Relaxed surfaces of Y4CoSc3W4O24 (Cc)

Miller indices refer to the conventional cell with roughly a = 14.8 Å, b = 10.3 Å, c = 11.1 Å, beta = 90.1°. A slab's termination, or an adsorbate's site, needn't be the most stable one. Unless it was free, the lattice is the bulk crystal's, which may come from another functional.

A (201) slab (4 Co, 96 O, 12 Sc, 16 W and 16 Y atoms), relaxed in r2SCAN+rVV10 with the first 62 atoms held:
144
Lattice="10.3495 0 0 5.1748 13.3211 0 0 0 27.3506" pbc="T T F"
O 3.514 4.748 11.348
O 10.725 11.715 11.347
Co 1.552 1.642 11.392
Sc 6.668 1.802 11.442
O 8.722 4.68 11.352
O 7.139 9.221 11.445
O 12.291 9.293 11.351
O 5.474 11.717 11.387
W 3.605 8.432 11.478
W 8.804 8.364 11.557
Y 6.719 5.687 11.93
Y 11.868 5.719 11.873
O 11.018 3.356 11.977
O 5.756 3.515 11.994
O 3.218 2.201 12.28
O 8.529 2.153 12.408
Y 9.263 13.166 12.382
Y 14.462 13.176 12.433
W 4.082 3.708 12.824
W 9.43 3.684 12.804
O 2.913 7.234 12.787
O 4.345 9.494 12.765
O 9.551 9.456 12.821
Sc 11.432 10.435 12.771
Sc 6.249 10.457 12.77
O 8.233 7.123 12.89
O 1.001 0.713 13.011
O 6.102 0.684 13.144
O 7.762 11.697 13.276
O 12.929 11.684 13.351
O 5.163 5.435 13.561
O 10.297 5.441 13.567
O 2.65 4.615 13.783
O 7.92 4.682 13.819
O 5.267 11.846 14.149
O 10.421 11.795 14.13
O 3.233 0.571 14.417
O 4.8 2.993 14.414
O 6.836 9.347 14.415
O 11.977 9.279 14.419
O 8.385 0.5 14.511
O 10.05 2.995 14.454
Co 8.798 6.241 14.459
Sc 3.681 6.402 14.508
W 6.744 13.032 14.545
W 11.895 12.964 14.624
Y 8.831 10.318 14.94
O 9.681 7.956 15.043
Y 13.98 10.286 14.997
O 4.593 8.114 15.061
O 7.132 6.8 15.347
Y 6.261 4.444 15.449
Y 11.411 4.454 15.5
O 12.17 6.753 15.475
O 0.83 0.773 15.831
Sc 4.092 1.713 15.838
Sc 9.275 1.735 15.836
O 5.973 0.734 15.888
W 6.268 8.307 15.891
W 11.269 8.283 15.871
O 7.436 11.834 15.853
O 12.466 11.722 15.956
O 2.216 3.698 7.371
O 5.81 3.314 7.475
O 7.361 9.076 7.635
O 12.965 9.221 7.676
O 8.206 4.987 8.037
O 10.025 2.566 8.061
O 9.903 7.896 8.184
O 1.604 0.107 8.33
O 6.889 0.087 8.292
O 4.99 6.951 8.306
Sc 8.851 9.864 8.271
Co 13.78 10.377 8.565
W 11.455 3.436 8.658
W 6.885 3.965 8.661
O 9.717 12.154 8.733
Y 3.522 0.849 8.9
Y 8.847 0.842 8.928
O 14.887 12.036 8.855
Sc 9.31 6.339 9.225
Y 6.169 8.408 9.244
Y 11.566 8.596 9.338
O 12.233 10.927 9.303
O 11.044 5.027 9.401
O 7.175 10.936 9.387
O 7.536 2.566 9.622
Sc 4.112 5.958 9.571
W 6.165 12.336 9.724
W 11.314 12.464 9.679
O 2.17 2.493 9.815
O 5.917 4.875 9.846
O 4.203 9.466 9.936
O 7.759 7.105 10.225
O 12.922 7.097 10.194
O 9.474 9.474 10.166
O 5.15 0.843 10.395
O 10.409 0.856 10.52
O 7.668 0.042 10.732
O 2.458 0.083 10.757
O 10.257 7.178 10.96
O 5.026 7.228 11.065
O 9.403 5.296 16.081
O 4.309 5.283 16.19
O 7.762 2.914 16.336
O 2.618 2.922 16.357
O 10.284 10.08 16.533
O 5.136 10.092 16.58
O 7.618 9.279 16.834
O 12.643 9.329 16.878
O 5.144 3.026 17.22
O 10.308 3.071 17.212
O 7.254 5.247 17.536
Co 11.703 10.995 17.492
O 8.713 0.481 17.585
O 2.131 5.188 17.61
O 5.548 7.737 17.575
O 10.691 7.684 17.609
Sc 6.552 11.139 17.603
O 3.583 0.398 17.674
W 3.783 4.284 17.824
W 8.887 4.314 17.753
Y 6.807 1.641 17.913
Y 1.655 1.713 17.936
O 11.201 12.772 18.036
O 5.937 13.041 18.274
Y 3.841 9.188 18.441
Y 9.131 9.087 18.468
O 13.197 11.292 18.515
Sc 6.486 6.508 18.842
Sc 11.69 6.487 18.85
O 8.157 11.15 18.805
W 9.556 12.408 18.83
O 8.112 3.145 18.913
O 9.855 5.272 18.896
W 14.543 12.536 18.86
O 3.019 3.091 18.975
O 4.724 5.244 18.982
O 10.599 10.694 19.034
O 5.17 10.879 19.168
O 7.832 7.682 19.422
O 13.039 7.673 19.4
O 9.561 13.196 20.343
O 14.209 13.293 20.355
